Relaxed structures from a DFT study of Mn on Ga's site at the As core of the 90° Shockley partial in GaAs (F-43m)

They can include metastable forms and reference structures, such as a clean host or a free molecule. Learned potentials proposed many of the starting structures, and made any amorphous part.

The defect in the dipole's cell (As288Ga287Mn, charge -2, net moment 4 μB), relaxed in r2SCAN:
576
Lattice="19.6274 -19.6999 0.0151 21.968 19.6999 -0.0305 0 0 16.0337" pbc="T T T"
Ga 22.709 -15.994 0.011
As 22.616 -13.535 0.01
Ga 17.979 -12.718 0.01
Ga 24.898 -12.673 0.004
As 10.973 -10.26 0.016
As 17.962 -10.256 0.009
As 24.877 -10.229 0.006
Ga 20.283 -9.435 0.009
As 20.328 -6.977 0.012
As 27.209 -6.98 0.012
Ga 29.514 -6.19 0.03
Ga 8.595 -6.112 0.015
Ga 15.703 -6.143 0.004
Ga 22.647 -6.147 0.009
As 8.502 -3.655 0.017
As 15.835 -3.686 0.001
As 22.776 -3.691 0.012
As 29.581 -3.745 0.045
Ga 3.807 -2.862 0.012
Ga 18.198 -2.872 0.008
Ga 25.098 -2.85 -0.001
As 18.541 -0.428 0.008
Ga 1.105 0.416 0.022
Ga 20.866 0.417 -0.005
As 28.144 2.84 -0.001
As 21.143 2.867 0.005
As 14.356 2.999 -0.004
Ga 30.556 3.583 0.004
Ga 16.641 3.744 0.005
Ga 23.477 3.702 0.004
As 30.586 6.088 0.016
As 16.711 6.179 0.007
As 23.583 6.16 0.003
Ga 32.918 6.941 -0.015
Ga 19.004 6.987 0.001
Ga 25.915 6.978 0.006
As 12.129 9.416 -0.014
As 19.023 9.433 -0.001
As 25.946 9.441 -0.002
Ga 14.428 10.207 0.018
Ga 21.32 10.263 -0.007
Ga 28.272 10.265 0.004
As 14.401 12.641 0.046
As 21.28 12.717 -0.015
As 28.245 12.731 -0.01
Ga 16.684 13.462 -0.016
Ga 23.581 13.544 -0.015
As 23.472 15.999 -0.026
As 3.447 -0.411 0.08
Ga 7.904 0.402 0.06
Ga 31.881 -2.987 0.209
Ga 13.888 0.616 0.276
As 32.41 -0.601 0.706
Ga 11.643 0.61 1.308
As 34.698 -0.63 1.751
Ga 12.178 -6.05 1.944
As 12.242 -3.566 1.855
As 10.964 2.932 1.899
Ga 8.698 7.016 1.95
As 16.96 -16.821 1.996
Ga 19.264 -15.99 2.01
As 19.157 -13.535 2.011
As 26.039 -13.503 1.992
Ga 14.451 -12.756 2.01
Ga 21.463 -12.715 2.011
As 14.459 -10.268 2.007
As 21.435 -10.26 2.011
As 28.303 -10.255 1.994
Ga 30.615 -9.506 2.006
Ga 9.813 -9.39 2.023
Ga 16.793 -9.438 2.016
Ga 23.737 -9.428 2.013
As 30.611 -7.084 2.015
As 16.84 -6.968 2.023
As 23.771 -6.978 2.014
As 9.827 -6.895 2.015
Ga 19.179 -6.154 2.018
Ga 26.077 -6.162 2.011
As 5.024 -3.664 2.024
As 19.31 -3.695 2.026
As 26.169 -3.71 2.011
Ga 35.11 -3.039 1.998
Ga 21.65 -2.859 2.013
Ga 28.474 -2.912 2.026
Ga 14.688 -2.81 1.985
As 28.735 -0.457 1.974
As 21.953 -0.41 2.015
Ga 17.505 0.404 2.04
Ga 24.3 0.429 1.975
Ga 39.259 0.425 1.952
As 4.229 2.875 2
As 17.717 2.861 2.01
As 24.625 2.877 2.01
Ga 34.114 3.549 1.986
Ga 20.021 3.692 2.012
Ga 27 3.675 2.01
Ga 6.483 3.757 1.964
Ga 13.209 3.819 1.974
As 20.129 6.148 2.006
As 27.08 6.146 2.01
As 34.083 6.062 1.984
As 13.266 6.238 2.004
Ga 29.433 6.941 2.023
Ga 15.574 6.978 2.01
Ga 22.437 6.984 2.006
As 15.581 9.411 2.017
As 22.472 9.443 2
As 29.459 9.434 2.007
Ga 17.871 10.234 2.005
Ga 24.786 10.274 2
As 17.834 12.678 1.997
As 24.76 12.735 1.993
Ga 20.115 13.522 1.99
Ga 27.077 13.575 1.997
As 20.005 15.975 1.973
Ga 22.281 16.817 1.975
As 21.952 19.273 1.978
Ga 32.901 -6.312 2.101
Ga 7.344 -2.787 2.064
As 15.211 -0.4 2.067
Ga 4.644 0.427 2.068
As 31.67 2.754 2.089
As 32.868 -3.893 2.212
As 7.028 -0.334 2.206
Ga 31.007 0.356 2.421
As 11.756 -0.358 3.641
Ga 35.707 0.403 3.841
Ga 11.194 -2.748 3.917
As 38.091 -0.432 3.906
Ga 9.851 3.804 3.928
As 9.84 6.235 3.946
As 20.425 -16.823 4.015
Ga 22.717 -15.995 4.022
As 15.665 -13.548 4.01
As 22.609 -13.543 4.017
Ga 17.986 -12.722 4.014
Ga 24.901 -12.719 4.012
As 10.977 -10.261 4.021
As 17.966 -10.262 4.015
As 24.861 -10.273 4.014
Ga 27.158 -9.473 4.004
Ga 13.3 -9.39 4.004
Ga 20.285 -9.441 4.016
As 20.328 -6.984 4.018
As 27.158 -7.042 4.014
As 13.323 -6.898 3.985
Ga 29.469 -6.329 4.015
Ga 22.642 -6.152 4.017
Ga 15.681 -6.111 4.025
Ga 8.673 -5.997 4.026
As 29.455 -3.917 4.01
As 36.247 -3.779 4.016
As 22.763 -3.698 4.018
As 15.781 -3.644 4.037
As 8.699 -3.488 4.032
Ga 3.781 -2.872 4.016
Ga 18.166 -2.853 4.029
Ga 25.079 -2.87 4.013
As 3.436 -0.418 4.018
As 25.34 -0.417 4.009
Ga 1.114 0.421 3.993
Ga 20.861 0.418 4.048
Ga 27.648 0.397 3.952
As 28.141 2.83 4.036
As 35.402 2.848 3.971
As 14.282 2.868 3.964
As 21.149 2.869 4.018
As 7.566 3.001 3.994
Ga 16.581 3.673 4.008
Ga 23.482 3.705 4.012
Ga 37.734 3.69 3.967
As 16.683 6.126 4.01
As 23.592 6.168 4.01
Ga 32.933 6.941 3.996
Ga 12.133 7.015 4.008
Ga 18.982 6.953 4.01
Ga 25.924 6.995 4.007
As 12.128 9.439 4.014
As 19.013 9.405 4.005
As 25.967 9.466 4.003
Ga 14.443 10.181 4.032
Ga 21.309 10.248 4.004
Ga 28.299 10.309 4.001
As 21.273 12.703 3.994
As 28.304 12.794 3.995
Ga 16.693 13.474 4.01
Ga 23.571 13.534 3.994
As 23.455 15.989 3.982
Ga 18.855 16.816 3.971
As 18.516 -0.41 4.092
Ga 14.057 0.394 4.056
Ga 30.568 3.606 4.093
As 30.588 6.099 4.055
As 14.432 12.604 4.061
Ga 31.676 -3.056 4.203
Ga 8.065 0.612 4.293
As 31.14 -0.654 4.722
Ga 10.304 0.601 5.332
As 28.869 -0.616 5.81
As 34.808 -0.481 5.879
Ga 39.242 0.416 5.931
As 10.934 2.925 5.911
As 16.944 -16.827 6.011
Ga 19.254 -16 6.02
As 19.15 -13.543 6.023
As 26.036 -13.501 6.031
Ga 14.499 -12.707 6.016
Ga 21.458 -12.723 6.024
As 21.427 -10.267 6.023
As 28.305 -10.258 6.009
As 14.481 -10.236 6.006
Ga 30.609 -9.482 6.034
Ga 9.816 -9.391 6.026
Ga 16.812 -9.425 6.019
Ga 23.729 -9.44 6.017
As 30.605 -7.055 6.042
As 16.856 -6.965 6.016
As 23.758 -6.991 6.023
As 9.828 -6.897 6.028
Ga 19.191 -6.153 6.023
Ga 26.064 -6.195 6.022
Ga 12.176 -6.05 6.01
As 26.132 -3.751 6.026
As 4.995 -3.693 6.014
As 19.323 -3.698 6.022
As 12.231 -3.562 6.011
Ga 28.435 -3.02 6.001
Ga 21.661 -2.864 6.028
Ga 35.082 -2.945 5.992
Ga 7.303 -2.806 6.015
As 21.986 -0.417 6.039
Ga 24.305 0.438 6.032
As 4.221 2.88 6.016
As 17.695 2.86 6.023
As 24.618 2.885 6.023
Ga 13.226 3.712 5.978
Ga 20.013 3.681 6.02
Ga 26.978 3.699 6.013
Ga 34.227 3.68 6.017
Ga 6.487 3.758 6.023
As 20.122 6.141 6.017
As 34.148 6.15 6
As 13.252 6.161 5.998
As 27.074 6.164 6.016
Ga 15.557 6.941 6.016
Ga 8.702 7.005 5.969
Ga 22.434 6.974 6.014
Ga 29.418 6.984 6.029
As 15.582 9.376 6.026
As 22.468 9.434 6.009
As 29.452 9.461 6.012
Ga 17.871 10.214 6.009
Ga 24.782 10.261 6.007
As 17.845 12.658 6.001
As 24.749 12.72 5.999
Ga 20.119 13.527 5.996
Ga 27.063 13.554 5.993
As 20.011 15.984 5.981
Ga 22.288 16.827 5.986
As 21.971 19.286 5.967
Ga 32.907 -6.305 6.067
As 32.877 -3.878 6.123
Ga 14.646 -2.781 6.066
As 6.742 -0.397 6.098
Ga 4.458 0.416 6.059
Ga 17.333 0.414 6.093
As 31.902 2.821 6.105
As 14.935 -0.332 6.21
Ga 32.569 0.43 6.343
As 10.194 -0.384 7.642
Ga 10.814 -2.772 7.916
Ga 35.905 0.369 7.879
Ga 9.865 3.774 7.931
As 20.414 -16.825 8.031
Ga 22.706 -15.996 8.031
As 15.669 -13.538 8.026
As 22.613 -13.538 8.029
Ga 17.988 -12.714 8.03
Ga 24.896 -12.676 8.023
As 17.966 -10.252 8.029
As 10.98 -10.249 8.034
As 24.874 -10.233 8.024
Ga 13.313 -9.415 8.016
Ga 20.286 -9.433 8.03
Ga 27.179 -9.429 8.013
As 20.33 -6.974 8.032
As 27.203 -6.985 8.027
As 13.357 -6.94 7.993
Ga 29.51 -6.197 8.043
Ga 8.595 -6.111 8.033
Ga 15.708 -6.139 8.025
Ga 22.649 -6.147 8.032
As 36.236 -3.796 7.98
As 8.501 -3.654 8.035
As 15.841 -3.682 8.022
As 22.778 -3.689 8.036
As 29.566 -3.747 8.036
Ga 3.804 -2.861 8.032
Ga 18.205 -2.868 8.035
Ga 25.103 -2.859 8.035
As 18.555 -0.425 8.04
As 25.512 -0.417 7.969
As 38.215 -0.44 7.967
Ga 1.088 0.415 8.046
Ga 20.887 0.415 8.041
Ga 27.903 0.421 7.964
As 35.427 2.815 8.006
As 7.621 2.883 8.004
As 21.147 2.867 8.029
As 28.186 2.865 7.991
As 14.355 2.999 8.015
Ga 16.64 3.745 8.026
Ga 23.48 3.7 8.03
Ga 37.734 3.697 8.003
As 30.595 6.125 8.02
As 9.834 6.208 7.969
As 16.709 6.179 8.028
As 23.584 6.159 8.023
Ga 12.132 6.986 8
Ga 19.003 6.987 8.02
Ga 25.915 6.974 8.026
Ga 32.938 6.956 8.01
As 12.128 9.416 8.014
As 19.023 9.432 8.02
As 25.946 9.439 8.016
Ga 14.438 10.176 8.025
Ga 21.319 10.265 8.012
Ga 28.27 10.27 8.019
As 14.423 12.601 8.043
As 21.279 12.72 8.006
As 28.243 12.734 8.006
Ga 16.692 13.463 7.994
Ga 23.58 13.547 8.004
As 23.469 16.002 7.996
Ga 18.851 16.799 7.985
As 3.435 -0.411 8.1
Ga 7.902 0.402 8.079
Ga 30.59 3.641 8.061
Ga 31.883 -3.031 8.172
Ga 13.887 0.616 8.296
As 32.422 -0.635 8.543
Ga 11.641 0.61 9.325
As 34.699 -0.62 9.756
As 12.243 -3.565 9.872
As 10.964 2.932 9.917
As 16.953 -16.826 10.035
Ga 19.258 -15.992 10.037
As 19.156 -13.537 10.033
As 26.038 -13.5 10.011
Ga 14.455 -12.753 10.032
Ga 21.463 -12.714 10.032
As 14.464 -10.265 10.027
As 21.439 -10.257 10.031
As 28.301 -10.25 10.014
Ga 30.606 -9.489 10.03
Ga 9.817 -9.387 10.043
Ga 16.797 -9.434 10.036
Ga 23.742 -9.422 10.032
As 30.601 -7.064 10.042
As 16.847 -6.964 10.043
As 23.782 -6.97 10.034
As 9.829 -6.893 10.032
Ga 19.187 -6.15 10.041
Ga 26.089 -6.149 10.032
Ga 12.179 -6.048 9.962
As 5.021 -3.664 10.043
As 19.328 -3.689 10.05
As 26.2 -3.696 10.038
Ga 35.103 -3.037 9.994
Ga 21.674 -2.853 10.047
Ga 14.688 -2.809 10.004
As 28.812 -0.451 10.03
As 22.03 -0.408 10.042
Ga 24.417 0.417 10.03
Ga 39.231 0.416 10.013
As 4.228 2.876 10.019
As 17.717 2.864 10.03
As 24.649 2.873 10.024
Ga 34.123 3.547 10.014
Ga 20.021 3.695 10.033
Ga 27.022 3.659 10.037
Ga 6.482 3.759 9.982
Ga 13.207 3.82 9.992
As 27.091 6.137 10.021
As 34.093 6.063 10.006
As 13.266 6.238 10.024
As 20.128 6.151 10.025
Ga 8.696 7.019 9.969
Ga 15.573 6.981 10.031
Ga 22.438 6.985 10.026
Ga 29.435 6.957 10.04
As 15.579 9.413 10.041
As 22.472 9.444 10.019
As 29.459 9.444 10.019
Ga 17.868 10.239 10.022
Ga 24.787 10.274 10.018
As 17.828 12.684 10.017
As 24.759 12.735 10.011
Ga 20.109 13.526 10.01
Ga 27.076 13.575 10.016
As 19.996 15.978 9.999
Ga 22.272 16.819 9.998
As 21.934 19.274 10.01
Ga 32.911 -6.356 10.076
As 32.892 -3.959 10.15
Ga 28.517 -2.903 10.051
Ga 7.342 -2.787 10.082
As 15.212 -0.399 10.085
Ga 4.639 0.427 10.086
Ga 17.505 0.407 10.061
As 31.677 2.806 10.097
As 7.024 -0.334 10.223
Ga 31.076 0.406 10.262
As 11.754 -0.359 11.656
Ga 11.192 -2.748 11.933
Ga 35.589 0.333 11.944
Ga 9.852 3.806 11.945
As 20.427 -16.822 12.037
Ga 22.719 -15.989 12.041
As 15.652 -13.565 12.033
As 22.615 -13.535 12.035
Ga 17.975 -12.73 12.035
Ga 24.907 -12.704 12.03
As 10.98 -10.262 12.039
As 17.966 -10.266 12.034
As 24.876 -10.254 12.033
Ga 13.3 -9.389 12.022
Ga 20.287 -9.439 12.035
Ga 27.173 -9.436 12.024
As 20.341 -6.98 12.037
As 27.193 -6.996 12.035
As 13.325 -6.898 12.002
Ga 29.495 -6.217 12.044
Ga 15.682 -6.11 12.043
Ga 22.66 -6.14 12.04
Ga 8.673 -5.998 12.043
As 36.223 -3.769 12.035
As 22.806 -3.686 12.043
As 8.699 -3.489 12.048
Ga 3.778 -2.873 12.035
Ga 18.17 -2.851 12.045
As 32.331 -0.624 12.001
As 3.433 -0.418 12.037
As 38.042 -0.437 11.969
Ga 1.11 0.42 12.016
As 35.358 2.805 12.016
As 14.282 2.869 11.98
As 21.158 2.869 12.03
As 7.567 3.002 12.01
Ga 16.579 3.679 12.026
Ga 23.494 3.7 12.029
Ga 37.691 3.666 11.999
As 16.681 6.133 12.032
As 9.841 6.237 11.964
As 23.598 6.164 12.023
Ga 32.932 6.94 12.02
Ga 12.132 7.022 12.024
Ga 18.98 6.959 12.027
Ga 25.931 6.987 12.022
As 12.126 9.448 12.03
As 19.01 9.411 12.022
As 25.97 9.46 12.017
Ga 21.307 10.25 12.022
Ga 28.301 10.305 12.021
As 21.268 12.705 12.013
As 28.305 12.791 12.013
Ga 16.678 13.488 12.024
Ga 23.568 13.535 12.011
As 23.451 15.989 12.002
Ga 18.836 16.823 11.998
As 29.541 -3.787 12.06
As 15.784 -3.643 12.054
Ga 31.81 -2.973 12.116
Ga 25.135 -2.848 12.059
As 18.53 -0.409 12.102
As 25.507 -0.408 12.066
Ga 14.054 0.395 12.071
Ga 20.884 0.416 12.054
Ga 27.897 0.383 12.15
As 28.168 2.847 12.063
Ga 30.569 3.636 12.142
As 30.588 6.12 12.059
Ga 14.437 10.199 12.054
As 14.415 12.622 12.082
Ga 8.066 0.613 12.309
Ga 10.305 0.603 13.347
As 10.935 2.926 13.926
As 16.936 -16.833 14.03
Ga 19.246 -15.999 14.037
As 19.151 -13.54 14.04
As 26.039 -13.497 14.047
Ga 14.463 -12.737 14.032
Ga 21.461 -12.715 14.04
As 14.469 -10.256 14.022
As 21.438 -10.256 14.04
As 28.307 -10.25 14.024
Ga 30.606 -9.465 14.046
Ga 9.815 -9.393 14.043
Ga 16.801 -9.437 14.034
Ga 23.743 -9.418 14.034
As 16.853 -6.973 14.031
As 23.791 -6.964 14.042
As 9.827 -6.899 14.044
Ga 19.189 -6.156 14.037
Ga 12.175 -6.052 14.026
Ga 26.103 -6.137 14.043
As 4.997 -3.695 14.029
As 19.326 -3.7 14.034
As 12.23 -3.563 14.026
Ga 21.667 -2.864 14.037
Ga 35.068 -2.937 14.029
Ga 7.303 -2.807 14.031
As 34.586 -0.523 14.002
As 22.002 -0.418 14.043
Ga 24.331 0.426 14.032
Ga 39.237 0.408 13.954
As 4.226 2.881 14.032
As 17.696 2.86 14.035
As 24.625 2.879 14.038
Ga 34.101 3.596 14.034
Ga 13.227 3.714 13.992
Ga 20.015 3.682 14.03
Ga 26.986 3.698 14.042
Ga 6.49 3.762 14.039
As 20.124 6.143 14.03
As 34.113 6.095 14.02
As 13.253 6.163 14.012
As 27.077 6.164 14.035
Ga 8.703 7.012 13.984
Ga 15.553 6.955 14.036
Ga 22.437 6.973 14.026
As 22.469 9.433 14.023
As 29.454 9.454 14.033
Ga 17.866 10.221 14.026
Ga 24.784 10.258 14.021
As 17.833 12.665 14.017
As 24.75 12.718 14.013
Ga 20.11 13.528 14.015
Ga 27.064 13.551 14.011
As 20 15.983 14.001
Ga 22.279 16.826 14.005
As 21.97 19.285 13.992
As 30.6 -7.038 14.056
Ga 32.89 -6.261 14.094
As 32.848 -3.84 14.15
As 26.238 -3.687 14.058
Ga 14.644 -2.782 14.079
Ga 28.549 -2.823 14.066
As 29.211 -0.462 14.071
As 6.746 -0.397 14.113
Ga 4.464 0.417 14.072
Ga 17.33 0.415 14.097
As 31.781 2.689 14.086
Ga 29.424 6.972 14.053
As 15.574 9.394 14.051
As 14.933 -0.332 14.221
Mn 31.999 0.118 14.287
As 10.196 -0.384 15.658
Ga 10.814 -2.772 15.932
Ga 27.836 0.383 15.911
Ga 35.854 0.361 15.885
Ga 9.867 3.775 15.947
As 20.419 -16.825 16.041
As 15.658 -13.545 16.038
Ga 13.305 -9.423 16.029
Ga 27.181 -9.425 16.029
As 13.353 -6.947 16.008
As 36.226 -3.804 16.01
As 25.453 -0.409 16.019
As 38.184 -0.44 15.976
As 35.395 2.806 16.013
As 7.623 2.883 16.019
Ga 37.705 3.692 16.009
As 9.836 6.209 15.982
Ga 12.134 6.986 16.012
Ga 18.838 16.801 16.005
